Relaxed structures from a DFT study of CH2C(O)CHCCH adsorbed on Al/Ir-terminated IrAl(110)

They can include metastable forms and reference structures, such as a clean host or a free molecule. Learned potentials proposed many of the starting structures, and made any amorphous part.

A slab (Al32C5H4Ir32O), relaxed in rev-vdW-DF2 with the first 32 atoms held:
74
Lattice="10.4141 0 0 -3.4714 9.8185 0 0 0 22.5" pbc="T T F"
Ir 0.868 1.227 6
Al 3.471 1.227 6
Ir 6.075 1.227 6
Al 8.678 1.227 6
Al 0 3.682 6
Ir 2.603 3.682 6
Al 5.207 3.682 6
Ir 7.81 3.682 6
Ir -0.868 6.136 6
Al 1.736 6.136 6
Ir 4.339 6.136 6
Al 6.943 6.136 6
Al -1.736 8.591 6
Ir 0.868 8.591 6
Al 3.471 8.591 6
Ir 6.075 8.591 6
Al 0 0 8.126
Ir 2.603 0 8.126
Al 5.207 0 8.126
Ir 7.81 0 8.126
Ir -0.868 2.455 8.126
Al 1.736 2.455 8.126
Ir 4.339 2.455 8.126
Al 6.943 2.455 8.126
Al -1.736 4.909 8.126
Ir 0.868 4.909 8.126
Al 3.471 4.909 8.126
Ir 6.075 4.909 8.126
Ir -2.603 7.364 8.126
Al 0 7.364 8.126
Ir 2.603 7.364 8.126
Al 5.207 7.364 8.126
Ir 0.855 1.22 10.19
Ir 6.029 1.257 10.236
Ir 2.629 3.661 10.215
Ir 7.781 3.706 10.228
Ir -0.835 6.112 10.233
Ir 4.37 6.136 10.191
Al -1.737 8.577 10.249
Ir 0.859 8.585 10.2
Al 3.469 8.612 10.233
Ir 6.08 8.591 10.198
Al 3.45 1.195 10.268
Al 8.648 1.233 10.271
Al 0 3.682 10.269
Al 5.229 3.69 10.292
Al 1.737 6.136 10.285
Al 6.966 6.151 10.296
Ir 2.636 7.437 12.25
Ir 9.528 2.446 12.261
Ir 4.291 2.477 12.333
Al 3.481 5.065 12.349
Ir -2.569 7.404 12.284
Ir -0.907 9.768 12.274
Ir 4.312 9.8 12.267
Al 1.653 2.357 12.435
Ir 0.87 4.893 12.351
Ir 6.066 4.921 12.385
Al 5.184 0.016 12.486
Al -1.734 4.917 12.481
Al 0.029 7.353 12.533
Al 5.241 7.394 12.498
Al 6.904 9.81 12.547
Al 7.052 2.338 12.897
C 3.238 3.426 13.854
C 2.095 4.194 13.939
C 4.368 2.802 14.481
C 5.684 3.477 14.602
C 5.832 4.901 14.62
O 6.732 2.68 14.691
H 1.818 4.559 14.938
H 4.956 5.47 14.949
H 4.244 1.908 15.1
H 6.77 5.253 15.055

A slab (Al32C5H4Ir32O), relaxed in rev-vdW-DF2 with the first 32 atoms held:
74
Lattice="10.4141 0 0 -3.4714 9.8185 0 0 0 22.5" pbc="T T F"
Ir 0.868 1.227 6
Al 3.471 1.227 6
Ir 6.075 1.227 6
Al 8.678 1.227 6
Al 0 3.682 6
Ir 2.603 3.682 6
Al 5.207 3.682 6
Ir 7.81 3.682 6
Ir -0.868 6.136 6
Al 1.736 6.136 6
Ir 4.339 6.136 6
Al 6.943 6.136 6
Al -1.736 8.591 6
Ir 0.868 8.591 6
Al 3.471 8.591 6
Ir 6.075 8.591 6
Al 0 0 8.126
Ir 2.603 0 8.126
Al 5.207 0 8.126
Ir 7.81 0 8.126
Ir -0.868 2.455 8.126
Al 1.736 2.455 8.126
Ir 4.339 2.455 8.126
Al 6.943 2.455 8.126
Al -1.736 4.909 8.126
Ir 0.868 4.909 8.126
Al 3.471 4.909 8.126
Ir 6.075 4.909 8.126
Ir -2.603 7.364 8.126
Al 0 7.364 8.126
Ir 2.603 7.364 8.126
Al 5.207 7.364 8.126
Ir 0.864 1.229 10.194
Ir 6.093 1.22 10.198
Al -0.009 3.676 10.242
Ir 2.604 3.691 10.22
Ir 7.784 3.7 10.201
Ir -0.864 6.138 10.194
Al -1.726 8.599 10.235
Ir 0.898 8.565 10.219
Ir 6.06 8.614 10.212
Al 3.458 1.214 10.262
Al 8.687 1.251 10.252
Al 5.2 3.683 10.286
Al 1.735 6.131 10.3
Ir 4.348 6.12 10.282
Al 6.958 6.146 10.29
Al 3.481 8.583 10.271
Ir 4.343 2.406 12.249
Ir 9.54 2.458 12.261
Ir 0.801 4.864 12.267
Ir -2.53 7.429 12.262
Ir -0.912 9.791 12.276
Ir 6.144 4.841 12.387
Al 5.376 7.327 12.434
Ir 2.616 7.46 12.4
Ir 4.309 9.781 12.364
Al 5.094 0.029 12.45
Al 10.388 0.016 12.549
Al 1.707 2.397 12.507
Al 6.961 2.401 12.455
Al -1.738 4.923 12.476
Al 0.027 7.354 12.544
Al 3.314 4.858 12.566
C 3.39 8.88 14.001
C 3.822 7.545 14.082
O 3.782 4.685 14.303
C 4.956 5.35 14.396
C 6.174 4.646 14.608
C 4.835 6.81 14.643
H 2.814 9.333 14.819
H 6.076 3.617 14.961
H 7.01 5.205 15.038
H 5.516 7.268 15.37

A slab (Al32C5H4Ir32O), relaxed in rev-vdW-DF2 with the first 32 atoms held:
74
Lattice="10.4141 0 0 -3.4714 9.8185 0 0 0 22.5" pbc="T T F"
Ir 0.868 1.227 6
Al 3.471 1.227 6
Ir 6.075 1.227 6
Al 8.678 1.227 6
Al 0 3.682 6
Ir 2.603 3.682 6
Al 5.207 3.682 6
Ir 7.81 3.682 6
Ir -0.868 6.136 6
Al 1.736 6.136 6
Ir 4.339 6.136 6
Al 6.943 6.136 6
Al -1.736 8.591 6
Ir 0.868 8.591 6
Al 3.471 8.591 6
Ir 6.075 8.591 6
Al 0 0 8.126
Ir 2.603 0 8.126
Al 5.207 0 8.126
Ir 7.81 0 8.126
Ir -0.868 2.455 8.126
Al 1.736 2.455 8.126
Ir 4.339 2.455 8.126
Al 6.943 2.455 8.126
Al -1.736 4.909 8.126
Ir 0.868 4.909 8.126
Al 3.471 4.909 8.126
Ir 6.075 4.909 8.126
Ir -2.603 7.364 8.126
Al 0 7.364 8.126
Ir 2.603 7.364 8.126
Al 5.207 7.364 8.126
Ir 0.833 1.247 10.219
Ir 6.083 1.23 10.22
Ir 2.59 3.697 10.199
Ir -0.841 6.129 10.212
Ir 4.365 6.118 10.201
Al -1.732 8.603 10.235
Ir 0.871 8.588 10.194
Al 3.469 8.58 10.242
Ir 6.075 8.595 10.194
Al 3.463 1.211 10.262
Al 8.674 1.224 10.3
Al -0.011 3.688 10.272
Al 5.21 3.675 10.285
Ir 7.791 3.685 10.282
Al 1.754 6.152 10.252
Al 6.946 6.154 10.29
Ir 4.292 2.443 12.25
Ir 2.609 7.359 12.261
Ir -2.566 7.454 12.263
Ir 4.319 9.738 12.267
Ir -0.879 9.767 12.275
Ir -0.781 2.497 12.4
Ir 0.841 4.866 12.366
Ir 5.986 4.95 12.387
Al 8.586 5.056 12.434
Al 10.396 0.021 12.545
Al 1.8 2.357 12.45
Al 3.414 4.908 12.456
Al 0.024 7.343 12.549
Al 5.221 7.365 12.477
Al 1.69 9.771 12.506
Al 6.948 2.288 12.561
C 0.294 3.702 14.003
C -1.109 3.662 14.083
O 6.62 2.668 14.298
C 6.856 3.997 14.392
C 8.273 4.369 14.644
C 5.786 4.91 14.607
H 0.913 3.31 14.822
H 4.848 4.472 14.956
H 6.032 5.883 15.039
H 8.476 5.163 15.371
